Relaxed structures from a DFT study of an ordered alloy with Be on 1 of 16 Si sites in Si (Fd-3m); neutral Si15Be cell of symmetry F-43m, in shear on (111) along [11-2]

They can include metastable forms, forms that only their symmetry keeps from distorting, and reference structures, such as a clean host or a free molecule. Many lattices were held, and may come from another functional.

The crystal with its guest (Si15Be), relaxed in r2SCAN with the lattice free:
{"group": "F-43m", "cell": {"a": 10.808}, "sites": [["Be", "4a", 0, 0, 0], ["Si", "4b", 0, 0, 0.5], ["Si", "16e", 0.1205, 0.1205, 0.8795], ["Si", "16e", 0.1253, 0.1253, 0.3747], ["Si", "24g", 0.002, 0.25, 0.75]]}

The crystal with its guest (Si15Be), relaxed in r2SCAN with its shear strain held at 1.4% and its other strains free:
{"group": "Cm", "cell": {"a": 13.178, "b": 7.655, "c": 7.689, "beta": 125.53}, "sites": [["Be", "2a", 0.0005, 0, 0.0011], ["Si", "2a", 0.0001, 0.5, 0.5002], ["Si", "2a", 0.0021, 0, 0.5022], ["Si", "2a", 0.1196, 0, 0.8777], ["Si", "2a", 0.1198, 0, 0.3614], ["Si", "2a", 0.1253, 0.5, 0.8756], ["Si", "2a", 0.1254, 0.5, 0.3748], ["Si", "2a", 0.4984, 0, 0.9985], ["Si", "4b", 0.2501, 0.2479, 0.5023], ["Si", "4b", 0.2501, 0.248, 0.9983], ["Si", "4b", 0.3743, 0.2505, 0.3742], ["Si", "4b", 0.3798, 0.2586, 0.8795]]}

The crystal with its guest (Si15Be), relaxed in r2SCAN with its shear strain held at 3.5% and its other strains free:
{"group": "Cm", "cell": {"a": 13.089, "b": 7.672, "c": 7.759, "beta": 125.91}, "sites": [["Be", "2a", 0.4978, 0.5, 0.9958], ["Si", "2a", 0.0009, 0.5, 0.0005], ["Si", "2a", 0.3745, 0, 0.625], ["Si", "2a", 0.3747, 0, 0.1252], ["Si", "2a", 0.3815, 0.5, 0.6391], ["Si", "2a", 0.382, 0.5, 0.1254], ["Si", "2a", 0.4978, 0.5, 0.4975], ["Si", "2a", 0.4998, 0, 0.4996], ["Si", "4b", 0.1199, 0.242, 0.1209], ["Si", "4b", 0.1263, 0.2497, 0.6266], ["Si", "4b", 0.2496, 0.252, 0.0011], ["Si", "4b", 0.2497, 0.2524, 0.4972]]}

The crystal with its guest (Si15Be), relaxed in r2SCAN with its shear strain held at 7% and its other strains free:
{"group": "Cm", "cell": {"a": 12.943, "b": 7.714, "c": 7.871, "beta": 126.65}, "sites": [["Be", "2a", 0.4968, 0.5, 0.9935], ["Si", "2a", 0.0001, 0.5, 0.9993], ["Si", "2a", 0.3743, 0, 0.6247], ["Si", "2a", 0.3747, 0, 0.126], ["Si", "2a", 0.383, 0.5, 0.6393], ["Si", "2a", 0.384, 0.5, 0.1291], ["Si", "2a", 0.498, 0.5, 0.4975], ["Si", "2a", 0.4995, 0, 0.4992], ["Si", "4b", 0.1189, 0.2431, 0.1208], ["Si", "4b", 0.1272, 0.2501, 0.6278], ["Si", "4b", 0.2492, 0.2521, 0.0006], ["Si", "4b", 0.2494, 0.2527, 0.4965]]}

The crystal with its guest (Si15Be), relaxed in r2SCAN with its shear strain held at 10.5% and its other strains free:
{"group": "Cm", "cell": {"a": 12.803, "b": 7.755, "c": 7.982, "beta": 127.45}, "sites": [["Be", "2a", 0.4964, 0.5, 0.9915], ["Si", "2a", 0.3742, 0, 0.6246], ["Si", "2a", 0.3747, 0, 0.1266], ["Si", "2a", 0.3846, 0.5, 0.6399], ["Si", "2a", 0.3858, 0.5, 0.132], ["Si", "2a", 0.4982, 0.5, 0.4971], ["Si", "2a", 0.4991, 0, 0.4986], ["Si", "2a", 0.4992, 0, 0.9983], ["Si", "4b", 0.118, 0.2439, 0.1206], ["Si", "4b", 0.1281, 0.2505, 0.6291], ["Si", "4b", 0.2488, 0.2522, 0.0002], ["Si", "4b", 0.2491, 0.253, 0.4958]]}

The crystal with its guest (Si15Be), relaxed in r2SCAN with its shear strain held at 14% and its other strains free:
{"group": "Cm", "cell": {"a": 12.677, "b": 7.797, "c": 8.093, "beta": 128.36}, "sites": [["Be", "2a", 0.0034, 0, 0.009], ["Si", "2a", 0.0013, 0.5, 0.5022], ["Si", "2a", 0.0015, 0.5, 0.0026], ["Si", "2a", 0.0017, 0, 0.5031], ["Si", "2a", 0.1129, 0, 0.8662], ["Si", "2a", 0.1142, 0, 0.3597], ["Si", "2a", 0.1254, 0.5, 0.8731], ["Si", "2a", 0.126, 0.5, 0.3755], ["Si", "4b", 0.2512, 0.2466, 0.5047], ["Si", "4b", 0.2516, 0.2476, 0.0001], ["Si", "4b", 0.3711, 0.2492, 0.3698], ["Si", "4b", 0.383, 0.2558, 0.8798]]}

The crystal with its guest (Si15Be), relaxed in r2SCAN with its shear strain held at 17.5% and its other strains free:
{"group": "Cm", "cell": {"a": 12.578, "b": 7.838, "c": 8.209, "beta": 129.42}, "sites": [["Be", "2a", 0.4967, 0.5, 0.9909], ["Si", "2a", 0.3741, 0, 0.6245], ["Si", "2a", 0.3746, 0, 0.1269], ["Si", "2a", 0.3869, 0.5, 0.6402], ["Si", "2a", 0.3881, 0.5, 0.1357], ["Si", "2a", 0.498, 0, 0.9969], ["Si", "2a", 0.4981, 0, 0.4971], ["Si", "2a", 0.4985, 0.5, 0.4968], ["Si", "4b", 0.1161, 0.2443, 0.1193], ["Si", "4b", 0.1297, 0.251, 0.6312], ["Si", "4b", 0.2481, 0.2527, 0.9999], ["Si", "4b", 0.2485, 0.2536, 0.4951]]}

The crystal with its guest (Si15Be), relaxed in r2SCAN with its shear strain held at 21% and its other strains free:
{"group": "Cm", "cell": {"a": 12.502, "b": 7.867, "c": 8.331, "beta": 130.55}, "sites": [["Be", "2a", 0.0037, 0, 0.0096], ["Si", "2a", 0.0016, 0, 0.5034], ["Si", "2a", 0.0027, 0.5, 0.5039], ["Si", "2a", 0.0029, 0.5, 0.004], ["Si", "2a", 0.1109, 0, 0.863], ["Si", "2a", 0.1116, 0, 0.3593], ["Si", "2a", 0.1252, 0.5, 0.8731], ["Si", "2a", 0.1256, 0.5, 0.3756], ["Si", "4b", 0.2519, 0.2461, 0.505], ["Si", "4b", 0.2524, 0.2471, 0.0004], ["Si", "4b", 0.3692, 0.2489, 0.3677], ["Si", "4b", 0.3844, 0.2558, 0.8809]]}

The crystal with its guest (Si15Be), relaxed in r2SCAN with its shear strain held at 24.5% and its other strains free:
{"group": "Cm", "cell": {"a": 12.44, "b": 7.892, "c": 8.452, "beta": 131.74}, "sites": [["Be", "2a", 0.4964, 0.5, 0.9911], ["Si", "2a", 0.3748, 0, 0.6246], ["Si", "2a", 0.3751, 0, 0.1272], ["Si", "2a", 0.39, 0.5, 0.6415], ["Si", "2a", 0.3902, 0.5, 0.1387], ["Si", "2a", 0.496, 0, 0.995], ["Si", "2a", 0.4962, 0, 0.495], ["Si", "2a", 0.4982, 0.5, 0.4964], ["Si", "4b", 0.1153, 0.2443, 0.1184], ["Si", "4b", 0.1319, 0.2513, 0.6333], ["Si", "4b", 0.247, 0.2533, 0.9989], ["Si", "4b", 0.2474, 0.2541, 0.4946]]}

The crystal with its guest (Si15Be), relaxed in r2SCAN with its shear strain held at 28% and its other strains free:
{"group": "Cm", "cell": {"a": 12.395, "b": 7.913, "c": 8.573, "beta": 133.01}, "sites": [["Be", "2a", 0.4962, 0.5, 0.9926], ["Si", "2a", 0.3756, 0, 0.6249], ["Si", "2a", 0.3757, 0, 0.1278], ["Si", "2a", 0.3914, 0.5, 0.141], ["Si", "2a", 0.3914, 0.5, 0.6425], ["Si", "2a", 0.4944, 0, 0.9939], ["Si", "2a", 0.4949, 0, 0.4939], ["Si", "2a", 0.4979, 0.5, 0.4967], ["Si", "4b", 0.1154, 0.2447, 0.1174], ["Si", "4b", 0.1332, 0.2515, 0.6343], ["Si", "4b", 0.2462, 0.2536, 0.9979], ["Si", "4b", 0.2465, 0.2542, 0.4938]]}

The crystal with its guest (Si15Be), relaxed in r2SCAN with its shear strain held at 31.5% and its other strains free:
{"group": "Cm", "cell": {"a": 12.379, "b": 7.928, "c": 8.696, "beta": 134.39}, "sites": [["Be", "2a", 0.4956, 0.5, 0.9946], ["Si", "2a", 0.3767, 0, 0.6256], ["Si", "2a", 0.3768, 0, 0.1283], ["Si", "2a", 0.3928, 0.5, 0.1425], ["Si", "2a", 0.393, 0.5, 0.6437], ["Si", "2a", 0.4927, 0, 0.9925], ["Si", "2a", 0.4936, 0, 0.4934], ["Si", "2a", 0.4971, 0.5, 0.4969], ["Si", "4b", 0.1158, 0.2447, 0.1164], ["Si", "4b", 0.1346, 0.2514, 0.6349], ["Si", "4b", 0.2451, 0.2539, 0.9972], ["Si", "4b", 0.2453, 0.2542, 0.4928]]}

The crystal with its guest (Si15Be), relaxed in r2SCAN with its shear strain held at 38.5% and its other strains free:
{"group": "Cm", "cell": {"a": 12.207, "b": 7.953, "c": 8.417, "beta": 132.95}, "sites": [["Be", "2a", 0.0028, 0, 0.0109], ["Si", "2a", 0.0002, 0.5, 0.0103], ["Si", "2a", 0.0005, 0.5, 0.5054], ["Si", "2a", 0.0006, 0, 0.5093], ["Si", "2a", 0.2478, 0, 0.8676], ["Si", "2a", 0.2488, 0.5, 0.8532], ["Si", "2a", 0.2506, 0, 0.3549], ["Si", "2a", 0.2511, 0.5, 0.3709], ["Si", "4b", 0.2481, 0.2537, 0.006], ["Si", "4b", 0.2526, 0.2459, 0.51], ["Si", "4b", 0.4984, 0.2553, 0.8814], ["Si", "4b", 0.4995, 0.2512, 0.3615]]}

The crystal with its guest (Si15Be), relaxed in r2SCAN with its shear strain held at 42% and its other strains free:
{"group": "Cm", "cell": {"a": 12.084, "b": 7.984, "c": 8.191, "beta": 131.57}, "sites": [["Be", "2a", 0.0054, 0, 0.0148], ["Si", "2a", 0.0002, 0.5, 0.0125], ["Si", "2a", 0.0008, 0.5, 0.5056], ["Si", "2a", 0.001, 0, 0.5117], ["Si", "2a", 0.2473, 0, 0.866], ["Si", "2a", 0.2479, 0.5, 0.8502], ["Si", "2a", 0.2507, 0.5, 0.3689], ["Si", "2a", 0.2512, 0, 0.354], ["Si", "4b", 0.2481, 0.2539, 0.0077], ["Si", "4b", 0.2532, 0.2458, 0.5119], ["Si", "4b", 0.4973, 0.2551, 0.88], ["Si", "4b", 0.4992, 0.2517, 0.3587]]}

The crystal with its guest (Si15Be), relaxed in r2SCAN with its shear strain held at 35% and its other strains free:
{"group": "Cm", "cell": {"a": 12.317, "b": 7.939, "c": 8.633, "beta": 134.28}, "sites": [["Be", "2a", 0.0007, 0, 0.0066], ["Si", "2a", 0.0001, 0.5, 0.0086], ["Si", "2a", 0.0001, 0.5, 0.5039], ["Si", "2a", 0.0003, 0, 0.5077], ["Si", "2a", 0.2484, 0, 0.8703], ["Si", "2a", 0.2498, 0.5, 0.8554], ["Si", "2a", 0.25, 0, 0.3559], ["Si", "2a", 0.2513, 0.5, 0.3727], ["Si", "4b", 0.2478, 0.254, 0.004], ["Si", "4b", 0.2524, 0.246, 0.5084], ["Si", "4b", 0.4995, 0.2553, 0.8833], ["Si", "4b", 0.4999, 0.2513, 0.3637]]}

The crystal with its guest (Si15Be), relaxed in PBEsol with the lattice free:
{"group": "F-43m", "cell": {"a": 10.785}, "sites": [["Be", "4a", 0, 0, 0], ["Si", "4b", 0, 0, 0.5], ["Si", "16e", 0.1193, 0.1193, 0.8807], ["Si", "16e", 0.1255, 0.1255, 0.3745], ["Si", "24g", 0.0028, 0.25, 0.75]]}

The crystal with its guest (Si15Be), relaxed in PBEsol with its shear strain held at 1.4% and its other strains free:
{"group": "Cm", "cell": {"a": 13.149, "b": 7.639, "c": 7.672, "beta": 125.52}, "sites": [["Be", "2a", 0.4994, 0.5, 0.9988], ["Si", "2a", 0.0025, 0.5, 0.0023], ["Si", "2a", 0.3744, 0, 0.6254], ["Si", "2a", 0.3745, 0, 0.1239], ["Si", "2a", 0.3814, 0.5, 0.6422], ["Si", "2a", 0.3816, 0.5, 0.1211], ["Si", "2a", 0.4971, 0.5, 0.497], ["Si", "2a", 0.4999, 0, 0.4998], ["Si", "4b", 0.119, 0.2388, 0.1193], ["Si", "4b", 0.1259, 0.2491, 0.6261], ["Si", "4b", 0.2498, 0.2529, 0.0026], ["Si", "4b", 0.2498, 0.2529, 0.4968]]}

The crystal with its guest (Si15Be), relaxed in PBEsol with its shear strain held at 3.5% and its other strains free:
{"group": "Cm", "cell": {"a": 13.065, "b": 7.654, "c": 7.744, "beta": 125.93}, "sites": [["Be", "2a", 0.4981, 0.5, 0.9963], ["Si", "2a", 0.0018, 0.5, 0.0014], ["Si", "2a", 0.3744, 0, 0.6253], ["Si", "2a", 0.3746, 0, 0.1247], ["Si", "2a", 0.3825, 0.5, 0.6424], ["Si", "2a", 0.3831, 0.5, 0.1239], ["Si", "2a", 0.497, 0.5, 0.4967], ["Si", "2a", 0.4997, 0, 0.4996], ["Si", "4b", 0.1187, 0.2393, 0.1196], ["Si", "4b", 0.1266, 0.2493, 0.627], ["Si", "4b", 0.2495, 0.253, 0.002], ["Si", "4b", 0.2496, 0.2532, 0.4963]]}

The crystal with its guest (Si15Be), relaxed in PBEsol with its shear strain held at 7% and its other strains free:
{"group": "Cm", "cell": {"a": 12.911, "b": 7.693, "c": 7.854, "beta": 126.61}, "sites": [["Be", "2a", 0.4965, 0.5, 0.9931], ["Si", "2a", 0.0011, 0.5, 0.0002], ["Si", "2a", 0.3743, 0, 0.6254], ["Si", "2a", 0.3747, 0, 0.1258], ["Si", "2a", 0.3839, 0.5, 0.6424], ["Si", "2a", 0.3852, 0.5, 0.1276], ["Si", "2a", 0.4971, 0.5, 0.4963], ["Si", "2a", 0.4995, 0, 0.4991], ["Si", "4b", 0.1179, 0.24, 0.1199], ["Si", "4b", 0.1276, 0.2497, 0.6284], ["Si", "4b", 0.2491, 0.253, 0.0014], ["Si", "4b", 0.2492, 0.2534, 0.4954]]}

The crystal with its guest (Si15Be), relaxed in PBEsol with its shear strain held at 10.5% and its other strains free:
{"group": "Cm", "cell": {"a": 12.762, "b": 7.737, "c": 7.961, "beta": 127.37}, "sites": [["Be", "2a", 0.4961, 0.5, 0.991], ["Si", "2a", 0.0002, 0.5, 0.9991], ["Si", "2a", 0.374, 0, 0.6254], ["Si", "2a", 0.3746, 0, 0.1263], ["Si", "2a", 0.3854, 0.5, 0.643], ["Si", "2a", 0.3872, 0.5, 0.1304], ["Si", "2a", 0.4974, 0.5, 0.4958], ["Si", "2a", 0.4991, 0, 0.4983], ["Si", "4b", 0.1169, 0.2407, 0.1198], ["Si", "4b", 0.1285, 0.25, 0.63], ["Si", "4b", 0.2487, 0.2533, 0.0011], ["Si", "4b", 0.2489, 0.254, 0.4944]]}

The crystal with its guest (Si15Be), relaxed in PBEsol with its shear strain held at 14% and its other strains free:
{"group": "Cm", "cell": {"a": 12.635, "b": 7.777, "c": 8.072, "beta": 128.28}, "sites": [["Be", "2a", 0.0042, 0, 0.0104], ["Si", "2a", 0.0005, 0.5, 0.0018], ["Si", "2a", 0.0014, 0.5, 0.5025], ["Si", "2a", 0.0025, 0, 0.5049], ["Si", "2a", 0.1113, 0, 0.8678], ["Si", "2a", 0.1133, 0, 0.3568], ["Si", "2a", 0.1254, 0.5, 0.8734], ["Si", "2a", 0.1261, 0.5, 0.3746], ["Si", "4b", 0.2515, 0.2456, 0.506], ["Si", "4b", 0.2516, 0.2464, 0.9989], ["Si", "4b", 0.3706, 0.2498, 0.3686], ["Si", "4b", 0.384, 0.2591, 0.8803]]}

The crystal with its guest (Si15Be), relaxed in PBEsol with its shear strain held at 17.5% and its other strains free:
{"group": "Cm", "cell": {"a": 12.529, "b": 7.815, "c": 8.185, "beta": 129.33}, "sites": [["Be", "2a", 0.4953, 0.5, 0.9887], ["Si", "2a", 0.374, 0, 0.6253], ["Si", "2a", 0.3747, 0, 0.1265], ["Si", "2a", 0.3882, 0.5, 0.6433], ["Si", "2a", 0.3899, 0.5, 0.1338], ["Si", "2a", 0.4977, 0.5, 0.4948], ["Si", "2a", 0.4979, 0, 0.4964], ["Si", "2a", 0.4988, 0, 0.9972], ["Si", "4b", 0.1152, 0.241, 0.1193], ["Si", "4b", 0.1304, 0.2505, 0.6328], ["Si", "4b", 0.2479, 0.2539, 0.0011], ["Si", "4b", 0.2481, 0.2547, 0.4937]]}

The crystal with its guest (Si15Be), relaxed in PBEsol with its shear strain held at 21% and its other strains free:
{"group": "Cm", "cell": {"a": 12.441, "b": 7.844, "c": 8.3, "beta": 130.44}, "sites": [["Be", "2a", 0.0051, 0, 0.0122], ["Si", "2a", 0.0018, 0, 0.5054], ["Si", "2a", 0.0024, 0.5, 0.0042], ["Si", "2a", 0.0031, 0.5, 0.505], ["Si", "2a", 0.1087, 0, 0.8648], ["Si", "2a", 0.11, 0, 0.3564], ["Si", "2a", 0.1252, 0.5, 0.8736], ["Si", "2a", 0.1257, 0.5, 0.375], ["Si", "4b", 0.2524, 0.245, 0.5063], ["Si", "4b", 0.2528, 0.2458, 0.999], ["Si", "4b", 0.3683, 0.2491, 0.3656], ["Si", "4b", 0.3854, 0.2588, 0.8807]]}

The crystal with its guest (Si15Be), relaxed in PBEsol with its shear strain held at 24.5% and its other strains free:
{"group": "Cm", "cell": {"a": 12.38, "b": 7.864, "c": 8.418, "beta": 131.69}, "sites": [["Be", "2a", 0.4937, 0.5, 0.9885], ["Si", "2a", 0.3751, 0, 0.6255], ["Si", "2a", 0.3753, 0, 0.1274], ["Si", "2a", 0.392, 0.5, 0.6452], ["Si", "2a", 0.3928, 0.5, 0.1384], ["Si", "2a", 0.4956, 0, 0.9945], ["Si", "2a", 0.4957, 0, 0.4943], ["Si", "2a", 0.4981, 0.5, 0.4956], ["Si", "4b", 0.1147, 0.2418, 0.1181], ["Si", "4b", 0.1333, 0.2512, 0.6353], ["Si", "4b", 0.2462, 0.2544, 0.9995], ["Si", "4b", 0.2467, 0.2551, 0.4925]]}

The crystal with its guest (Si15Be), relaxed in PBEsol with its shear strain held at 28% and its other strains free:
{"group": "Cm", "cell": {"a": 12.364, "b": 7.872, "c": 8.542, "beta": 133.15}, "sites": [["Be", "2a", 0.4919, 0.5, 0.9902], ["Si", "2a", 0.3764, 0, 0.626], ["Si", "2a", 0.3764, 0, 0.1278], ["Si", "2a", 0.3941, 0.5, 0.6477], ["Si", "2a", 0.3942, 0.5, 0.1411], ["Si", "2a", 0.4937, 0, 0.9933], ["Si", "2a", 0.4946, 0, 0.494], ["Si", "2a", 0.4976, 0.5, 0.4968], ["Si", "4b", 0.1149, 0.2418, 0.1163], ["Si", "4b", 0.1352, 0.2512, 0.6357], ["Si", "4b", 0.245, 0.2548, 0.9985], ["Si", "4b", 0.2454, 0.2551, 0.4911]]}

The crystal with its guest (Si15Be), relaxed in PBEsol with its shear strain held at 35% and its other strains free:
{"group": "Cm", "cell": {"a": 12.257, "b": 7.874, "c": 8.587, "beta": 134.25}, "sites": [["Be", "2a", 0.0011, 0, 0.0163], ["Si", "2a", 0.0001, 0.5, 0.0099], ["Si", "2a", 0.0002, 0, 0.5074], ["Si", "2a", 0.0005, 0.5, 0.5045], ["Si", "2a", 0.2482, 0, 0.868], ["Si", "2a", 0.2485, 0, 0.3509], ["Si", "2a", 0.2513, 0.5, 0.3708], ["Si", "2a", 0.2519, 0.5, 0.8543], ["Si", "4b", 0.246, 0.2547, 0.004], ["Si", "4b", 0.2542, 0.2453, 0.5119], ["Si", "4b", 0.4993, 0.259, 0.8835], ["Si", "4b", 0.4997, 0.251, 0.3597]]}

The crystal with its guest (Si15Be), relaxed in PBEsol with its shear strain held at 31.5% and its other strains free:
{"group": "Cm", "cell": {"a": 12.337, "b": 7.873, "c": 8.663, "beta": 134.47}, "sites": [["Be", "2a", 0.0114, 0, 0.0119], ["Si", "2a", 0.0031, 0, 0.5033], ["Si", "2a", 0.0061, 0.5, 0.5061], ["Si", "2a", 0.0078, 0.5, 0.0079], ["Si", "2a", 0.1042, 0, 0.3516], ["Si", "2a", 0.1043, 0, 0.8569], ["Si", "2a", 0.1216, 0.5, 0.8702], ["Si", "2a", 0.1219, 0.5, 0.373], ["Si", "4b", 0.2562, 0.2453, 0.0024], ["Si", "4b", 0.2563, 0.2451, 0.5103], ["Si", "4b", 0.3625, 0.2489, 0.3624], ["Si", "4b", 0.3848, 0.2587, 0.8845]]}

The crystal with its guest (Si15Be), relaxed in RPBE with the lattice free:
{"group": "F-43m", "cell": {"a": 10.917}, "sites": [["Be", "4a", 0, 0, 0], ["Si", "4b", 0, 0, 0.5], ["Si", "16e", 0.1201, 0.1201, 0.1201], ["Si", "16e", 0.1254, 0.1254, 0.6254], ["Si", "24g", 0.0022, 0.25, 0.25]]}

The crystal with its guest (Si15Be), relaxed in RPBE with its shear strain held at 1.4% and its other strains free:
{"group": "Cm", "cell": {"a": 13.311, "b": 7.733, "c": 7.766, "beta": 125.53}, "sites": [["Be", "2a", 0.4995, 0.5, 0.999], ["Si", "2a", 0.0019, 0.5, 0.0017], ["Si", "2a", 0.3746, 0, 0.6253], ["Si", "2a", 0.3746, 0, 0.1243], ["Si", "2a", 0.3806, 0.5, 0.6397], ["Si", "2a", 0.3808, 0.5, 0.1219], ["Si", "2a", 0.4977, 0.5, 0.4976], ["Si", "2a", 0.4999, 0, 0.4998], ["Si", "4b", 0.1198, 0.2406, 0.1202], ["Si", "4b", 0.1257, 0.2494, 0.6258], ["Si", "4b", 0.2498, 0.2522, 0.0019], ["Si", "4b", 0.2499, 0.2523, 0.4975]]}

The crystal with its guest (Si15Be), relaxed in RPBE with its shear strain held at 3.5% and its other strains free:
{"group": "Cm", "cell": {"a": 13.222, "b": 7.75, "c": 7.837, "beta": 125.92}, "sites": [["Be", "2a", 0.4981, 0.5, 0.9963], ["Si", "2a", 0.0013, 0.5, 0.0009], ["Si", "2a", 0.3745, 0, 0.6252], ["Si", "2a", 0.3747, 0, 0.125], ["Si", "2a", 0.3818, 0.5, 0.6402], ["Si", "2a", 0.3822, 0.5, 0.1247], ["Si", "2a", 0.4975, 0.5, 0.4972], ["Si", "2a", 0.4998, 0, 0.4996], ["Si", "4b", 0.1196, 0.2412, 0.1205], ["Si", "4b", 0.1262, 0.2495, 0.6266], ["Si", "4b", 0.2496, 0.2522, 0.0013], ["Si", "4b", 0.2497, 0.2525, 0.4971]]}

The crystal with its guest (Si15Be), relaxed in RPBE with its shear strain held at 7% and its other strains free:
{"group": "Cm", "cell": {"a": 13.076, "b": 7.789, "c": 7.951, "beta": 126.65}, "sites": [["Be", "2a", 0.497, 0.5, 0.9939], ["Si", "2a", 0.0005, 0.5, 0.9998], ["Si", "2a", 0.3744, 0, 0.625], ["Si", "2a", 0.3748, 0, 0.1258], ["Si", "2a", 0.3832, 0.5, 0.6405], ["Si", "2a", 0.3841, 0.5, 0.1283], ["Si", "2a", 0.4975, 0.5, 0.4969], ["Si", "2a", 0.4995, 0, 0.4991], ["Si", "4b", 0.1188, 0.2421, 0.1206], ["Si", "4b", 0.1271, 0.2499, 0.6277], ["Si", "4b", 0.2492, 0.2522, 0.0006], ["Si", "4b", 0.2494, 0.2528, 0.4964]]}

The crystal with its guest (Si15Be), relaxed in RPBE with its shear strain held at 10.5% and its other strains free:
{"group": "Cm", "cell": {"a": 12.931, "b": 7.831, "c": 8.062, "beta": 127.44}, "sites": [["Be", "2a", 0.0034, 0, 0.0079], ["Si", "2a", 0.0001, 0.5, 0.001], ["Si", "2a", 0.0009, 0.5, 0.5015], ["Si", "2a", 0.0025, 0, 0.5036], ["Si", "2a", 0.1142, 0, 0.8691], ["Si", "2a", 0.1154, 0, 0.3589], ["Si", "2a", 0.1252, 0.5, 0.8736], ["Si", "2a", 0.1257, 0.5, 0.3749], ["Si", "4b", 0.2509, 0.2469, 0.5043], ["Si", "4b", 0.2512, 0.2477, 0.9998], ["Si", "4b", 0.3721, 0.2498, 0.3711], ["Si", "4b", 0.3821, 0.2572, 0.8796]]}

The crystal with its guest (Si15Be), relaxed in RPBE with its shear strain held at 14% and its other strains free:
{"group": "Cm", "cell": {"a": 12.802, "b": 7.872, "c": 8.175, "beta": 128.33}, "sites": [["Be", "2a", 0.4966, 0.5, 0.9912], ["Si", "2a", 0.3742, 0, 0.6252], ["Si", "2a", 0.3748, 0, 0.1267], ["Si", "2a", 0.3858, 0.5, 0.6416], ["Si", "2a", 0.3871, 0.5, 0.1327], ["Si", "2a", 0.4975, 0.5, 0.496], ["Si", "2a", 0.4987, 0, 0.4978], ["Si", "2a", 0.4994, 0, 0.9983], ["Si", "4b", 0.117, 0.243, 0.1201], ["Si", "4b", 0.1287, 0.2503, 0.63], ["Si", "4b", 0.2484, 0.2525, 0.9999], ["Si", "4b", 0.2488, 0.2535, 0.4951]]}

The crystal with its guest (Si15Be), relaxed in RPBE with its shear strain held at 17.5% and its other strains free:
{"group": "Cm", "cell": {"a": 12.7, "b": 7.913, "c": 8.291, "beta": 129.39}, "sites": [["Be", "2a", 0.4966, 0.5, 0.9911], ["Si", "2a", 0.3743, 0, 0.6252], ["Si", "2a", 0.3748, 0, 0.1268], ["Si", "2a", 0.387, 0.5, 0.6417], ["Si", "2a", 0.3881, 0.5, 0.1344], ["Si", "2a", 0.4976, 0.5, 0.4958], ["Si", "2a", 0.4982, 0, 0.4971], ["Si", "2a", 0.4989, 0, 0.9978], ["Si", "4b", 0.1161, 0.2429, 0.1193], ["Si", "4b", 0.1296, 0.2505, 0.631], ["Si", "4b", 0.2481, 0.2528, 0.9999], ["Si", "4b", 0.2485, 0.2537, 0.4948]]}

The crystal with its guest (Si15Be), relaxed in RPBE with its shear strain held at 21% and its other strains free:
{"group": "Cm", "cell": {"a": 12.62, "b": 7.94, "c": 8.412, "beta": 130.52}, "sites": [["Be", "2a", 0.0039, 0, 0.0094], ["Si", "2a", 0.0019, 0.5, 0.003], ["Si", "2a", 0.0025, 0, 0.5043], ["Si", "2a", 0.0026, 0.5, 0.5039], ["Si", "2a", 0.1108, 0, 0.8641], ["Si", "2a", 0.1115, 0, 0.3576], ["Si", "2a", 0.1249, 0.5, 0.8732], ["Si", "2a", 0.1254, 0.5, 0.3748], ["Si", "4b", 0.252, 0.246, 0.5054], ["Si", "4b", 0.2524, 0.247, 0.0005], ["Si", "4b", 0.3694, 0.2493, 0.3678], ["Si", "4b", 0.3845, 0.2572, 0.8811]]}

The crystal with its guest (Si15Be), relaxed in RPBE with its shear strain held at 24.5% and its other strains free:
{"group": "Cm", "cell": {"a": 12.55, "b": 7.965, "c": 8.531, "beta": 131.7}, "sites": [["Be", "2a", 0.4957, 0.5, 0.9908], ["Si", "2a", 0.375, 0, 0.6252], ["Si", "2a", 0.3754, 0, 0.1272], ["Si", "2a", 0.3902, 0.5, 0.6431], ["Si", "2a", 0.3905, 0.5, 0.1379], ["Si", "2a", 0.4963, 0, 0.495], ["Si", "2a", 0.4968, 0, 0.9958], ["Si", "2a", 0.4976, 0.5, 0.4957], ["Si", "4b", 0.1152, 0.243, 0.1183], ["Si", "4b", 0.1319, 0.2509, 0.6334], ["Si", "4b", 0.2469, 0.2534, 0.9989], ["Si", "4b", 0.2473, 0.2543, 0.494]]}

The crystal with its guest (Si15Be), relaxed in RPBE with its shear strain held at 28% and its other strains free:
{"group": "Cm", "cell": {"a": 12.501, "b": 7.986, "c": 8.649, "beta": 133.0}, "sites": [["Be", "2a", 0.4954, 0.5, 0.9918], ["Si", "2a", 0.3757, 0, 0.6254], ["Si", "2a", 0.376, 0, 0.1279], ["Si", "2a", 0.3919, 0.5, 0.644], ["Si", "2a", 0.3919, 0.5, 0.1403], ["Si", "2a", 0.4949, 0, 0.9943], ["Si", "2a", 0.4949, 0, 0.494], ["Si", "2a", 0.4975, 0.5, 0.4963], ["Si", "4b", 0.1152, 0.2435, 0.1174], ["Si", "4b", 0.1334, 0.2512, 0.6344], ["Si", "4b", 0.2459, 0.2538, 0.9979], ["Si", "4b", 0.2463, 0.2544, 0.4933]]}

The crystal with its guest (Si15Be), relaxed in RPBE with its shear strain held at 31.5% and its other strains free:
{"group": "Cm", "cell": {"a": 12.481, "b": 7.996, "c": 8.77, "beta": 134.4}, "sites": [["Be", "2a", 0.0053, 0, 0.0064], ["Si", "2a", 0.003, 0, 0.5034], ["Si", "2a", 0.0064, 0.5, 0.5066], ["Si", "2a", 0.0074, 0.5, 0.0076], ["Si", "2a", 0.106, 0, 0.3542], ["Si", "2a", 0.1064, 0, 0.8579], ["Si", "2a", 0.1231, 0.5, 0.8717], ["Si", "2a", 0.1232, 0.5, 0.3741], ["Si", "4b", 0.255, 0.2455, 0.5079], ["Si", "4b", 0.2553, 0.2458, 0.0028], ["Si", "4b", 0.3648, 0.2489, 0.3646], ["Si", "4b", 0.3844, 0.2563, 0.8837]]}

The crystal with its guest (Si15Be), relaxed in RPBE with its shear strain held at 35% and its other strains free:
{"group": "Cm", "cell": {"a": 12.407, "b": 8.005, "c": 8.696, "beta": 134.23}, "sites": [["Be", "2a", 0.0016, 0, 0.0087], ["Si", "2a", 0.0002, 0, 0.5075], ["Si", "2a", 0.0002, 0.5, 0.0098], ["Si", "2a", 0.0004, 0.5, 0.5039], ["Si", "2a", 0.2482, 0, 0.8699], ["Si", "2a", 0.2494, 0, 0.354], ["Si", "2a", 0.251, 0.5, 0.8551], ["Si", "2a", 0.2513, 0.5, 0.3732], ["Si", "4b", 0.2473, 0.2544, 0.0039], ["Si", "4b", 0.2528, 0.2455, 0.5093], ["Si", "4b", 0.4991, 0.256, 0.8831], ["Si", "4b", 0.4997, 0.2512, 0.3626]]}
